Relaxed surfaces of SrThAs2 (R-3m)

Miller indices refer to the conventional cell with roughly a = 4.3 Å, c = 21.5 Å. A slab's termination, or an adsorbate's site, needn't be the most stable one. Unless it was free, the lattice is the bulk crystal's, which may come from another functional.

A (10-14) slab (10 As, 5 Sr and 5 Th atoms), relaxed in r2SCAN+rVV10:
20
Lattice="4.3462 0 0 0 8.7465 0 0 0 28.1356" pbc="T T F"
As 0 4.63 7.823
Sr 2.173 2.29 7.903
Th 2.173 6.597 8.037
As 0 8.664 7.989
As 2.173 6.752 10.918
Th 0 0.088 10.963
Sr 0 4.428 10.987
As 2.173 2.122 11.075
As 0 0.158 13.964
Th 2.173 2.214 14.068
Sr 2.173 6.587 14.068
As 0 4.27 14.172
Sr 0 0 17.149
As 2.173 2.306 17.061
Th 0 4.339 17.173
As 2.173 6.422 17.217
As 0 4.51 20.147
Th 2.173 6.576 20.099
Sr 2.173 2.137 20.232
As 0 8.544 20.313

A (10-17) slab (28 As, 14 Sr and 14 Th atoms), relaxed in r2SCAN+rVV10:
56
Lattice="8.6924 0 0 -2.1731 11.3335 0 0 0 32.2733" pbc="T T F"
Sr 6.519 10.908 7.93
As -0.035 8.982 8.563
As 4.383 8.979 8.565
Th 2.172 7.106 9.128
Th 6.523 7.036 9.21
As 0.025 5.099 9.467
As 4.322 5.127 9.486
Sr 2.204 2.993 10.242
Sr 6.487 2.99 10.24
As -0.002 0.752 10.761
As 4.349 0.755 10.916
Th 0.032 10.078 11.309
Th 4.315 10.076 11.31
As 2.172 8.05 11.857
As 6.522 8.066 11.906
Sr 0.003 5.833 12.588
Sr 4.344 5.836 12.589
As 2.165 3.625 13.303
As 6.528 3.627 13.295
Th 0 1.624 13.746
Th 4.346 1.616 13.748
As 4.36 10.949 14.201
As -0.014 10.953 14.192
Sr 2.171 8.76 14.952
Sr 6.522 8.761 14.954
As 4.342 6.547 15.669
As 0.004 6.555 15.692
Th 2.176 4.54 16.139
Th 6.516 4.543 16.134
As -0.004 2.529 16.582
As 4.35 2.536 16.604
Sr 2.171 0.322 17.319
Sr 6.522 0.324 17.321
As 2.159 9.468 18.073
As 6.533 9.464 18.081
Th 0 7.46 18.527
Th 4.346 7.468 18.525
As 2.165 5.457 18.978
As 6.528 5.458 18.97
Sr 4.349 3.247 19.684
Sr -0.003 3.25 19.685
As 2.171 1.018 20.367
As 6.521 1.034 20.416
Th 2.204 10.341 20.964
Th 6.487 10.339 20.965
As 4.344 8.329 21.357
As 0.002 8.332 21.512
Sr 2.205 6.094 22.033
Sr 6.488 6.09 22.032
As -0.025 3.985 22.806
As 4.37 3.957 22.787
Th 2.169 2.047 23.064
Th 6.521 1.977 23.145
As 0.035 0.102 23.71
As 4.31 0.105 23.708
Sr 0.001 9.509 24.343
